Relaxed structures: amorphous Al57Si35Na8 oxide

A learned potential made each cell by melting and quenching, and DFT then relaxed it at 0 K.

A cell of the glass, with its volume free (Al21Na3O59Si13), relaxed in r2SCAN+rVV10:
96
Lattice="10.5298 0 0 0 10.5298 0 0 0 10.5298" pbc="T T T"
Al 6.641 2.18 0.041
O 3.289 0.373 0.091
O 7.1 3.886 0.179
Al 3.848 2.015 0.495
O 5.895 6.054 0.816
Al 9.316 7.559 1.045
O 7.549 7.967 0.965
O 8.15 1.504 1.102
Al 4.186 6.648 1.222
O 5.418 2.489 1.294
O 9.747 5.879 1.297
O 4.887 8.447 1.28
Al 5.805 4.308 1.436
O 4.012 4.746 1.438
Al 3.604 9.709 1.352
O 1.227 4.294 1.536
O 2.142 8.994 1.796
O 3.091 2.248 2.232
Al 6.402 8.743 2.17
Al 2.781 3.954 2.384
Si 0.242 5.362 2.393
O 4.494 0.174 2.532
Si 8.147 0.933 2.645
O 9.69 8.228 2.595
Al 0.874 8.359 2.689
O 7.223 10.162 2.687
O 1.269 6.571 2.949
O 3.766 6.826 3.006
O 9.674 0.661 3.132
O 6.422 4.381 3.088
Si 3.958 1.416 3.385
O 7.57 2.014 3.703
O 10.174 4.664 3.683
O 6.145 7.879 3.735
O 2.681 4.355 4.035
Si 6.478 3.151 4.098
Si 4.593 7.666 4.145
O 0.897 9.466 4.115
O 5.059 2.334 4.175
Al 2.538 6.041 4.274
Na 8.507 7.393 4.53
O 3.913 9.051 4.528
Si 10.165 10.492 4.515
O 2.969 1.021 4.599
Al 2.45 9.935 4.924
Na 6.502 10.322 5.081
O 4.042 6.61 5.34
O 8.912 9.836 5.289
Al 10.45 4.887 5.387
O 0.472 0.935 5.507
O 6.856 3.611 5.64
O 1.245 6.178 5.557
Na 2.82 2.994 5.881
O 8.841 5.387 5.905
O 0.535 3.49 6.188
O 1.994 9.07 6.366
Si 7.46 4.886 6.519
Al 1.025 7.559 6.648
Si 0.108 2.017 6.708
O 6.347 6.015 6.706
O 9.886 7.78 6.711
O 9.042 1.881 6.832
Al 8.88 9.141 6.944
Al 4.701 6.473 6.987
O 7.125 8.904 7.032
O 6.029 1.4 7.137
Al 7.544 2.243 7.545
O 4.547 8.282 7.5
Al 2.87 9.114 7.895
O 3.554 0.367 7.953
O 1.033 1.701 7.985
O 7.727 4.049 7.955
O 3.797 5.491 8.068
O 2.071 7.394 8.084
Si 6.011 8.734 8.162
Si 5.069 0.864 8.337
O 9.444 9.936 8.375
Si 2.632 6.145 9.016
O 1.583 9.731 9
O 5.786 10.083 9.012
O 7.801 1.752 9.249
O 6.176 7.538 9.202
Al 1.984 0.973 9.33
O 1.4 5.155 9.261
O 5.085 1.994 9.515
Si 0.016 9.671 9.512
Al 8.378 4.429 9.646
O 8.231 6.15 9.804
O 9.847 3.397 10.037
Al 9.281 1.695 10.229
O 2.327 2.601 10.162
O 0.111 0.615 10.314
Al 1.066 3.843 10.288
O 3.212 6.837 10.34
Si 6.94 6.867 10.417
O 10.226 8.397 10.389

A cell of the glass, with its volume free (Al21Na3O59Si13), relaxed in r2SCAN+rVV10:
96
Lattice="10.3757 0 0 0 10.3757 0 0 0 10.3757" pbc="T T T"
O 3.359 8.406 0.047
Al 0.926 0.712 0.082
O 5.98 8.281 0.118
O 8.608 2.567 0.244
O 1.022 2.702 0.187
Al 4.604 7.081 0.348
O 7.782 9.978 0.495
Al 5.153 1.701 0.568
Si 9.887 3.437 0.59
O 3.724 2.65 0.663
O 1.042 7.576 0.865
O 5.721 5.691 1.114
O 1.948 10.042 1.119
Si 2.329 3.074 1.249
Al 8.278 1.185 1.336
O 10.07 0.77 1.438
Si 2.382 8.34 1.443
Al 7.066 8.714 1.519
O 2.267 4.574 1.685
O 6.497 1.636 1.778
O 3.482 6.983 1.816
O 7.788 7.163 1.908
O 4.391 0.55 2.012
Na 9.916 6.396 2
O 10.114 3.579 2.228
Si 6.802 5.947 2.344
O 1.915 1.983 2.436
Al 2.742 0.349 2.636
O 7.421 4.492 2.611
Al 0.095 1.814 2.772
Al 2.7 5.774 2.842
O 6.495 9.623 2.918
Si 5.758 0.679 2.951
O 8.616 1.88 3.136
O 2.577 8.918 3.051
Al 8.759 3.865 3.537
O 1.244 6.5 3.498
O 6.017 6.45 3.675
O 3.586 5.134 4.24
O 9.446 5.377 4.16
O 5.365 1.489 4.314
Na 5.528 3.889 4.319
O 2.832 0.501 4.44
O 0.252 1.291 4.405
Si 0.345 6.096 4.81
Al 2.778 8.983 4.886
Al 8.909 1.479 4.994
O 8.616 3.197 5.203
Si 6.586 6.648 5.208
O 7.716 7.765 5.291
O 7.811 0.28 5.458
O 2.84 7.366 5.516
Al 4.215 1.023 5.621
Si 2.933 5.767 5.597
Al 1.327 0.892 5.694
O 1.395 5.112 5.666
O 6.918 5.18 5.734
O 4.43 9.591 5.749
O 10.343 7.243 5.863
O 1.425 9.547 6.003
O 5.369 7.182 6.139
Al 7.822 9.165 6.253
O 2.633 1.774 6.479
Al 7.952 4.082 6.569
O 10.017 1.426 6.752
Si 5.059 8.559 6.88
O 3.659 5.274 6.954
Al 0.42 8.457 6.971
Na 0.792 3.656 7.288
O 9.256 9.356 7.319
O 4.902 1.547 7.364
O 6.961 2.992 7.413
O 9.212 4.662 7.648
O 6.509 9.051 7.571
Si 9.277 0.548 7.926
Al 3.266 1.894 8.121
O 4.045 8.536 8.066
O 7.673 0.786 8.392
Si 6.285 1.903 8.365
Si 3.205 5.092 8.503
O 1.318 8.488 8.508
O 2.959 3.505 8.633
O 1.873 5.846 8.941
Si 8.925 5.523 8.988
O 9.596 6.984 8.953
Al 2.827 9.279 8.986
O 2.518 0.644 9.124
O 10.185 0.514 9.197
O 7.36 5.491 9.296
O 4.462 5.663 9.443
Al 6.671 9.647 9.409
O 5.562 0.656 9.547
Al 0.861 7.119 9.552
O 5.882 2.98 9.697
Al 5.965 4.748 9.933
O 9.794 4.891 10.291

A cell of the glass, with its volume free (Al23Na3O64Si14), relaxed in r2SCAN+rVV10:
104
Lattice="11.1851 0 0 0 11.1851 0 0 0 11.1851" pbc="T T T"
Si 5.254 10.969 0.049
O 6.415 0.988 0.089
O 7.87 7.932 0.34
O 5.189 3.708 0.378
O 10.577 8.275 0.434
Al 6.548 2.732 0.492
O 1.169 6.382 0.612
O 8.42 5.014 0.727
O 4.405 7.845 0.814
Al 9.148 8.984 1.094
Si 1.901 1.268 1.25
O 2.592 4.436 1.233
O 9.161 1.287 1.299
O 3.382 1.864 1.4
Al 10.388 2.557 1.494
O 4.735 10.473 1.453
O 1.924 10.874 1.49
Al 3.995 3.456 1.624
O 0.742 2.093 2.026
O 7.27 2.816 2.137
Al 8.149 4.349 2.336
Si 4.721 8.071 2.41
Al 3.318 10.549 2.522
Al 7.997 1.295 2.697
O 7.01 11.119 2.684
O 9.843 3.781 2.767
O 8.734 9.18 2.761
Na 2.267 6.067 2.921
O 6.175 8.584 2.883
O 7.028 5.415 3.037
O 4.599 6.544 2.985
O 4.655 3.993 3.143
O 3.487 8.852 3.092
Si 7.298 9.687 3.353
Si 5.5 5.292 3.561
O 3.229 0.475 3.79
O 8.786 1.506 4.22
Al 10.838 3.939 4.264
O 0.853 5.102 4.455
O 7.194 9.891 4.977
O 0.075 2.323 5.076
O 5.591 5.486 5.159
Na 3.936 8.409 5.343
Al 3.628 0.578 5.414
Si 9.635 2.1 5.385
O 9.424 3.787 5.549
O 5.346 0.597 5.694
O 3.109 6.192 5.761
Al 1.533 5.503 5.998
O 3.082 10.243 6.182
Si 6.38 10.672 6.186
O 2.65 1.874 6.277
Si 4.547 5.647 6.374
O 0.622 11.089 6.52
Al 0.886 1.596 6.625
O 9.699 1.415 6.82
O 0.223 6.175 6.997
O 5.62 9.502 7.013
O 4.397 4.246 7.135
Si 1.771 10.15 7.079
O 7.427 0.208 7.217
Al 8.832 4.253 7.219
O 8.163 5.859 7.163
O 1.68 4.274 7.3
O 1.293 8.646 7.329
Al 3.1 3.145 7.443
O 5.109 6.765 7.369
O 7.828 2.892 7.667
Si 8.367 1.358 7.826
Al 0.017 7.679 7.86
O 9.541 7.984 8.13
Al 5.534 8.229 8.116
Si 8.37 6.914 8.344
O 0.948 1.957 8.388
Al 0.512 5.122 8.472
O 10.1 4.219 8.619
O 2.259 10.648 8.621
O 7.187 8.019 8.824
O 3.59 2.398 8.919
O 8.927 0.917 9.249
Na 5.173 4.082 9.312
Al 2.637 1.069 9.418
O 0.384 6.824 9.42
O 4.25 8.248 9.43
O 8.466 5.904 9.68
Al 3.043 9.575 9.833
Al 0.527 2.714 9.905
O 1.323 4.366 9.959
Al 9.064 4.173 10.302
O 3.321 5.954 10.316
Al 7.513 9.128 10.263
O 6.009 9.889 10.298
O 3.848 11.134 10.33
O 7.859 2.885 10.536
O 5.879 6.284 10.489
Si 4.478 7.052 10.612
O 1.817 8.68 10.59
O 1.513 1.514 10.788
Al 8.334 0.875 10.878
Si 0.645 7.641 10.885
O 10.438 3.226 11.038
Si 2.117 5.227 11.141
Al 7.496 6.297 11.14
O 8.607 10.255 11.083

A cell of the glass, with its volume free (Al21Na3O59Si13), relaxed in r2SCAN+rVV10:
96
Lattice="10.4837 0 0 0 10.4837 0 0 0 10.4837" pbc="T T T"
Al 6.334 3.397 0.14
O 8.776 6.466 0.119
O 9.734 3.617 0.248
O 1.888 9.74 0.235
O 0.086 1.236 0.303
Al 0.138 10.059 0.618
O 4.679 3.551 0.658
Si 4.528 6.836 0.7
Al 10.244 7.242 0.712
Al 8.545 4.76 0.772
Al 3.264 0.341 0.861
Si 10.247 2.48 1.267
O 7.313 9.372 1.343
O 4.726 10.023 1.259
O 3.468 5.711 1.52
O 7.343 3.328 1.595
O 10.376 8.759 1.834
O 1.117 3.14 1.894
O 0.627 6.219 1.934
O 5.368 7.438 1.885
Si 4.33 4.3 2.011
Si 6.033 9.949 2.203
O 2.538 0.931 2.306
O 9.366 1.925 2.511
O 8.725 5.245 2.49
O 6.443 0.944 2.668
Si 2.175 2.37 2.812
O 5.596 4.856 2.761
Al 7.675 2.095 2.902
Al 2.303 6.365 2.866
O 3.4 3.426 3.002
O 2.119 8.106 3.015
Si 0.645 8.649 3.312
Al 7.248 4.743 3.362
Al 10.224 5.704 3.436
Al 5.58 7.232 3.601
O 5.898 9.049 3.656
O 1.547 5.202 4.045
O 3.865 6.576 4.026
O 0.54 10.082 3.987
O 10.29 7.483 4.185
O 7.417 3.21 4.331
O 6.91 6.219 4.294
O 1.533 2.282 4.353
O 9.496 4.979 4.856
O 7.704 0.103 4.999
O 4.737 0.617 5.083
Al 0.735 0.852 5.125
Al 1.926 3.881 5.188
Al 6.042 10.013 5.219
Si 3.797 7.031 5.589
O 5.35 7.48 5.771
O 2.91 8.342 5.84
O 3.441 3.168 5.872
O 9.844 1.364 6.022
Al 9.866 7.64 5.951
O 8.126 7.781 6.049
Al 3.689 1.388 6.129
Al 7.364 3.35 6.131
Al 6.82 6.414 6.067
O 2.128 0.385 6.285
Si 8.482 0.56 6.322
O 6.029 4.526 6.386
Si 9.95 4.792 6.388
O 0.44 8.907 6.522
O 0.867 3.971 6.566
O 3.435 5.841 6.63
Si 1.955 9.26 6.759
Al 4.338 4.336 6.901
O 7.37 1.734 6.977
O 10.283 6.27 6.983
O 8.7 4.021 7.064
O 6.114 9.712 7.125
O 8.661 9.949 7.473
Al 7.512 8.57 7.565
O 4.463 1.324 7.732
O 6.921 6.675 7.793
Al 6.267 0.834 8.156
Na 1.608 5.454 8.35
Na 4.872 7.953 8.334
O 2.502 8.97 8.278
O 3.758 3.789 8.471
Na 9.302 2.373 8.771
Si 4.205 2.355 9.067
O 5.851 2.345 9.295
O 7.182 8.317 9.378
Al 7.183 6.4 9.53
O 7.229 0.375 9.576
Si 2.16 8.43 9.783
O 7.346 4.622 9.911
O 0.96 7.392 9.883
O 5.458 6.267 10.045
O 3.309 1.503 10.058
O 9.389 9.305 10.166
O 3.529 7.792 10.324
Si 7.788 9.532 10.286

A cell of the glass, with its volume free (Al21Na3O59Si13), relaxed in r2SCAN+rVV10:
96
Lattice="10.705 0 0 0 10.705 0 0 0 10.705" pbc="T T T"
O 7.679 9.244 0.033
O 0.038 4.856 0.08
O 4.05 3.028 0.376
O 8.124 4.004 0.464
O 4.009 7.328 0.499
O 8.692 1.074 0.575
O 8.669 6.775 0.601
Si 2.521 7.774 0.606
O 5.361 5.246 0.676
Al 7.19 5.593 0.735
Na 3.174 0.927 0.958
O 5.411 10.195 1.022
O 0.519 1.677 1.105
O 2.581 4.956 1.166
Si 4.11 4.337 1.337
O 10.314 9.86 1.275
Al 7.857 2.41 1.456
Al 8.513 9.96 1.506
O 6.192 2.03 1.789
O 2.009 7.804 2.113
Al 0.466 0.39 2.284
Si 5.946 0.467 2.253
O 7.204 6 2.435
Al 8.724 6.948 2.401
O 7.443 0.052 2.634
O 8.946 2.839 2.73
O 2.044 10.637 2.712
O 8.622 8.653 2.833
O 4.514 4.338 2.872
Al 5.665 5.636 3.342
Al 2.019 9.025 3.338
O 4.877 0.371 3.438
O 9.998 6.346 3.419
O 9.923 0.469 3.606
O 5.02 7.18 3.736
O 0.354 8.812 3.939
Si 9.386 2.033 4.01
Na 5.42 2.716 4.263
Al 9.365 9.482 4.265
Si 10.696 7.259 4.53
O 6.411 4.702 4.594
O 10.659 2.606 4.85
O 2.939 9.1 4.871
O 8.106 1.825 4.987
Al 4.25 10.448 4.952
O 1.326 6.764 5.238
Al 5.331 7.805 5.291
O 9.532 7.973 5.472
O 6.98 7.304 5.717
O 4.024 1.285 5.77
Al 7.275 5.548 5.76
O 8.317 10.042 5.76
O 5.277 9.432 5.905
Al 2.529 7.726 6.054
O 8.915 5.307 6.191
Si 8.275 0.909 6.33
O 4.105 6.871 6.321
Si 0.214 2.317 6.447
O 3.665 3.886 6.501
Al 8.152 8.347 6.52
O 1.742 1.917 6.77
Si 3.318 2.324 6.766
O 9.809 1.184 6.856
O 6.282 5.118 7.149
Al 4.495 5.319 7.062
O 7.104 1.337 7.298
O 10.657 3.664 7.261
Si 9.858 5.024 7.419
O 2.048 8.21 7.653
O 0.116 6.139 7.944
Na 4.121 9.395 8.068
O 8.165 8.081 8.173
O 4.056 2.088 8.264
Al 5.888 1.658 8.481
Al 6.877 4.733 8.715
Al 0.928 7.423 8.709
O 8.775 4.735 8.764
O 4.392 5.383 8.862
O 6.069 3.262 9.178
O 5.825 0.179 9.33
Al 3.99 3.592 9.395
O 2.228 4.04 9.401
O 0.05 0.297 9.571
O 5.494 8.357 9.558
O 9.872 2.683 9.693
O 10.343 8.225 9.651
O 6.846 6.151 9.758
Al 8.559 7.843 9.823
Al 5.078 6.645 10.032
Si 9.457 4.127 10.183
O 1.733 6.662 10.202
Si 6.077 9.646 10.315
Al 0.412 9.566 10.426
Si 1.657 4.999 10.537
Si 10.19 1.387 10.581
O 2.099 9.165 10.55

A cell of the glass, with its volume free (Al23Na3O64Si14), relaxed in r2SCAN+rVV10:
104
Lattice="10.9033 0 0 0 10.9033 0 0 0 10.9033" pbc="T T T"
O 5.753 1.516 0.03
O 9.725 0.593 0.115
O 6.924 4.044 0.146
O 8.217 8.95 0.111
O 6.313 6.946 0.165
O 0.137 3.878 0.3
O 1.054 9.483 0.406
O 5.732 9.579 0.353
Al 2.097 7.949 0.542
O 4.273 4.945 0.77
Al 5.985 5.358 0.834
Si 6.898 8.314 0.757
Si 5.936 0.251 1.023
Al 8.746 10.327 1.002
Al 0.437 0.246 1.102
O 10.287 6.5 1.159
Al 3.198 10.472 1.389
O 3.44 8.764 1.53
O 7.364 0.221 1.694
Si 10.675 3.498 1.867
O 4.645 0.43 2.031
O 0.223 1.957 2.141
O 9.123 3.705 2.141
O 10.086 10.179 2.116
O 1.753 7.149 2.217
O 1.867 0.155 2.302
O 7.044 8.28 2.346
O 6.82 5.491 2.539
O 0.711 4.561 2.667
Al 0.08 6.751 2.73
O 2.882 2.621 2.985
O 4.644 6.917 3.006
Al 3.174 7.801 3.005
Al 8.385 4.824 3.179
Al 4.267 1.617 3.346
Al 1.349 1.359 3.488
O 5.695 2.533 3.576
Al 2.059 4.041 3.659
Si 5.85 6.231 3.703
Si 10.174 9.682 3.678
O 0 8.252 3.784
O 9.625 5.926 3.869
Al 7.112 8.929 3.944
O 8.666 9.609 4.243
O 0.105 0.132 4.308
O 5.671 9.8 4.256
O 3.107 8.865 4.374
O 3.603 0.545 4.566
O 1.177 2.765 4.647
O 7.695 3.975 4.647
O 5.312 4.997 4.585
O 2.286 5.453 4.599
Si 6.046 3.554 4.733
O 6.808 7.158 4.718
Si 4.202 9.958 4.872
Al 10.026 5.813 5.567
O 8.729 1.531 5.694
Al 10.133 0.58 5.862
O 10.199 4.039 5.907
Na 1.425 8.797 5.914
Al 8.598 3.167 6.065
Si 0.685 3.079 6.188
O 5.689 3.085 6.211
Al 2.068 5.632 6.3
O 10.321 9.846 6.446
O 0.469 6.512 6.522
Al 7.167 7.026 6.506
O 4.328 9.686 6.479
O 0.341 1.641 6.735
O 8.85 6.539 6.71
O 1.733 4.025 6.943
O 3.336 6.618 6.942
O 6.83 8.687 6.888
O 5.944 5.891 7.369
O 7.958 3.942 7.463
Si 5.5 9.319 7.526
Al 6.252 4.01 7.568
Si 4.496 6.53 8.018
Al 10.221 6.828 7.953
Si 10.457 9.829 8.05
O 1.094 10.206 8.381
O 9.374 0.066 8.527
O 4.977 8.021 8.515
O 10.114 8.379 8.616
O 5.376 10.383 8.712
O 5.672 3.167 8.962
Na 4.091 1.571 9.08
O 10.464 2.453 9.178
O 4.103 5.573 9.218
O 10.461 5.692 9.196
Na 8.923 4.183 9.472
Si 9.422 1.295 9.558
O 7.979 2.023 9.716
O 2.863 8.52 9.869
Al 4.452 9.351 9.901
Al 1.874 10.2 9.906
O 2.523 3.598 10.011
Al 1.023 2.689 10.125
Si 6.593 2.708 10.208
Si 3.203 5.004 10.463
O 1.322 1.036 10.608
O 3.505 10.771 10.555
Al 0.191 5.682 10.794
O 1.965 6.107 10.756
